Relaxed structures from a DFT study of interstitial O in a stack of amorphous Ta2O5 between TiN(001) electrodes with 5.2 more O per nm²

They can include metastable forms and reference structures, such as a clean host or a free molecule. Learned potentials proposed many of the starting structures, and made any amorphous part.

A periodic cell (N65O112Ta40Ti65), relaxed in r2SCAN:
282
Lattice="10.79 0 0 0 10.79 0 -1.1909 1.031 29.9205" pbc="T T T"
Ti 4.624 4.621 0.032
Ti 10.371 7.931 0.048
Ti 5.491 0.458 0.113
Ti 9.522 1.264 0.055
Ti 7.088 2.932 0.059
Ti 0.569 3.708 0.108
Ti 1.326 10.458 0.089
N 5.048 2.517 0.227
N 2.596 4.172 0.212
N 7.503 0.989 0.325
N 0.94 1.701 0.295
N 9.212 3.294 0.295
N 6.771 5.005 0.299
N 0.076 5.853 0.252
N 4.188 6.695 0.318
Ti 6.413 7.027 0.273
N 8.414 7.323 0.264
N 1.768 8.345 0.308
N 5.895 9.131 0.27
N 10.158 10.021 0.322
N 3.402 10.784 0.297
Ti 3.761 8.707 0.392
N 5.483 0.445 2.296
Ti 7.555 0.838 2.294
N 9.624 1.272 2.321
N 2.995 2.107 2.33
N 7.135 2.938 2.325
Ti 9.213 3.339 2.341
N 0.501 3.76 2.288
N 4.656 4.586 2.289
N 8.811 5.403 2.347
Ti 0.082 5.825 2.322
N 2.149 6.244 2.319
N 6.326 7.075 2.307
Ti 8.422 7.514 2.298
N 10.451 7.915 2.29
N 3.822 8.741 2.311
Ti 6.019 9.175 2.327
Ti 9.98 9.995 2.26
N 1.334 10.411 2.325
Ti 3.409 0.099 2.365
Ti 0.931 1.686 2.352
Ti 5.051 2.542 2.364
Ti 2.583 4.151 2.35
Ti 6.762 5.001 2.358
Ti 4.2 6.594 2.368
Ti 1.672 8.327 2.369
N 7.986 9.576 2.4
Ti 5.509 0.443 4.439
Ti 0.48 3.767 4.441
N 2.581 4.178 4.433
Ti 4.674 4.596 4.442
N 0.078 5.84 4.434
Ti 6.33 7.09 4.41
N 1.737 8.329 4.442
Ti 3.831 8.751 4.429
N 5.909 9.161 4.449
Ti 1.316 10.402 4.442
N 3.412 10.82 4.45
N 7.559 0.862 4.47
Ti 9.624 1.275 4.471
N 0.913 1.688 4.452
Ti 2.998 2.09 4.511
N 5.076 2.519 4.463
Ti 7.159 2.937 4.473
N 9.216 3.349 4.464
N 6.732 5.007 4.484
Ti 8.797 5.409 4.456
Ti 2.151 6.256 4.467
N 4.24 6.663 4.457
N 8.386 7.498 4.457
Ti 10.439 7.914 4.47
Ti 7.971 9.591 4.501
N 10.044 9.995 4.452
Ti 0.891 1.669 6.549
Ti 2.599 4.192 6.534
Ti 0.051 5.836 6.537
Ti 4.278 6.639 6.54
Ti 1.742 8.345 6.518
N 5.496 0.45 6.593
Ti 7.571 0.866 6.607
N 9.626 1.285 6.629
N 3.005 2.104 6.622
Ti 5.116 2.54 6.576
N 7.152 2.947 6.648
Ti 9.2 3.361 6.593
N 0.502 3.766 6.578
N 4.669 4.593 6.604
Ti 6.737 5.033 6.625
N 8.793 5.434 6.588
N 2.163 6.255 6.588
N 6.315 7.082 6.584
Ti 8.354 7.485 6.606
N 10.446 7.922 6.592
N 3.827 8.737 6.563
Ti 5.919 9.162 6.578
N 7.977 9.58 6.636
Ti 10.031 10.013 6.575
N 1.332 10.406 6.577
Ti 3.424 10.816 6.551
N 0.946 1.678 8.602
Ti 2.992 2.101 8.616
N 9.243 3.394 8.628
N 2.59 4.171 8.568
N 0.071 5.847 8.607
N 4.238 6.646 8.636
N 8.368 7.494 8.643
N 1.732 8.322 8.56
N 5.886 9.155 8.584
N 3.412 10.833 8.616
N 7.574 0.874 8.709
N 5.089 2.517 8.674
N 6.722 5.046 8.726
Ti 2.166 6.245 8.73
Ti -0.29 7.931 8.713
Ti 3.799 8.695 8.723
N 10.046 10.027 8.663
Ti 0.503 3.805 8.767
Ti 7.194 2.968 8.909
Ti 7.979 9.592 8.921
Ti 1.323 10.411 8.913
Ti 5.493 0.442 8.951
Ti 9.683 1.286 8.963
Ti 4.6 4.55 9.019
Ti 6.257 7.105 9.047
Ti 8.825 5.506 9.129
O 3.615 8.789 10.525
O 0.63 3.707 10.558
O 2.148 6.118 10.635
O -0.311 7.965 10.564
O 7.508 3.138 10.723
O 7.745 9.493 10.727
O 1.593 10.426 10.677
O 5.229 10.986 10.692
O 10 1.468 10.787
O 4.249 4.263 10.78
O 6.143 7.428 10.798
O 8.983 5.807 10.899
O 3.195 1.692 11.196
Ta 3.426 10.433 11.398
Ta 0.183 2.552 12.003
Ta 9.841 7.217 12.088
Ta 6.681 8.784 12.164
Ta 3.907 3.067 12.313
Ta 2.175 5.682 12.385
O 5.731 2.76 12.49
Ta 7.533 3.466 12.575
O 9.552 3.473 12.706
O 1.96 3.696 12.67
O 4.754 9.496 12.658
O 8.149 7.755 12.83
O 0.362 6.033 12.851
O 2.896 7.261 13.018
O -0.104 8.742 12.979
O 0.79 1.116 13.125
O 6.944 5.127 13.201
O 2.551 10.031 13.174
O 7.058 10.361 13.221
O 4.07 4.978 13.318
O 5.621 7.562 13.62
Ta 0.623 10.148 13.946
O 3.795 2.033 14.043
O 7.747 2.232 14.001
Ta 3.771 8.585 14.115
O 9.521 10.743 14.13
Ta 5.545 5.774 14.433
Ta 7.845 11.261 14.683
O 1.701 8.513 14.911
O 5.626 3.977 15.35
O 4.177 6.895 15.441
O 4.241 9.771 15.539
O 6.004 1.051 15.717
Ta 4.566 2.449 15.664
O 7.024 6.32 15.794
O 9.711 7.933 15.769
O 7.22 9.678 15.778
O 0.533 10.479 15.859
O 3.089 3.546 16.181
O 0.973 5.821 16.201
Ta 0.822 7.656 16.435
O 8.88 1.08 16.489
Ta 7.962 8.054 16.479
O 0.574 2.712 16.608
Ta 5.374 10.308 17.04
Ta 0.09 1.039 17.129
O 5.731 8.392 17.225
O 4.167 1.354 17.336
Ta 1.756 4.313 17.286
O 2.515 8.029 17.304
O 7.605 3.328 17.452
O 5.28 5.45 17.514
Ta 4.121 7.023 17.53
Ta 7.086 5.139 17.682
O 8.387 6.557 17.851
O 2.869 5.603 18.017
O 8.518 8.994 17.989
O 0.108 7.796 18.243
O 6.727 11.162 18.215
O 1.56 11.283 18.211
Ta 8.067 1.653 18.273
O 4.109 10.1 18.621
O 9.854 1.19 18.763
O 2.503 2.993 18.75
O 0.447 4.411 18.756
Ta 3.122 1.121 19.132
O 4.53 7.551 19.264
Ta 9.344 7.785 19.354
O 6.992 5.15 19.512
O 7.991 2.443 20.03
O 7.391 7.991 20.166
O 4.667 1.313 20.343
Ta 1.205 3.656 20.302
Ta 3.683 8.897 20.33
O 9.19 6.289 20.439
O 1.882 1.863 20.744
O 2.542 10.454 20.664
O 9.656 9.066 20.786
O 2.39 4.871 20.954
O -0.455 3.467 21.223
Ta 7.211 6.295 21.155
O 2.73 7.564 21.159
O 7.113 10.663 21.156
O 5.323 6.037 21.381
Ta 8.499 3.097 21.75
O 4.856 9.338 21.653
Ta 8.083 9.22 21.822
Ta 5.635 0.894 21.969
O 7.909 4.783 22.2
Ta 3.563 5.995 22.157
O 6.682 2.335 22.302
Ta 2.094 0.776 22.439
O 7.46 7.594 22.626
O 3.987 1.498 22.918
O 3.966 4.423 23.14
O 0.446 11.057 23.1
O 9.137 2.11 23.237
O 1.767 6.044 23.193
O 1.808 2.489 23.28
O 4.218 7.346 23.412
O 8.793 10.064 23.357
O 2.872 10.029 23.487
O 5.831 10.469 23.572
Ta 4.467 9.176 23.835
Ta 3.342 3.019 24.328
Ta 9.684 11.46 24.334
Ta 1.384 5.966 24.943
O 0.671 7.821 25.148
O 5.169 3.126 25.233
O 2.392 4.311 25.309
O -0.288 5.216 25.39
O 0.281 1.546 25.512
O 2.985 1.562 25.647
O 8.364 1.169 25.706
O 4.643 8.839 25.693
O 7.926 4.332 25.868
O 2.778 6.859 25.944
O -0.947 10.085 25.889
O 5.553 5.98 25.978
Ta 6.134 4.221 26.333
O 9.387 7.341 26.532
Ta 0.084 8.652 26.689
Ta 1.555 1.171 26.782
Ta 9.172 5.532 26.774
Ta 4.35 7.175 26.786
O 1.576 10.056 26.928
Ta 8.785 11.187 27.397
O 7.037 10.543 27.798
O 1.813 2.676 28.03
O 7.644 6.056 28.029
O 5.842 3.812 28.091
O 0.894 7.565 28.098
O -0.12 11.605 28.135
O 8.386 2.111 28.191
O -0.648 4.799 28.156
O 3.765 5.992 28.18
O 4.915 8.415 28.214
O 9.405 9.313 28.176
O 4.308 11.747 28.187
Ti 5.338 10.285 28.337
Ti 1.834 3.104 29.765
Ti 7.636 6.366 29.793
Ti 0.952 7.319 29.882
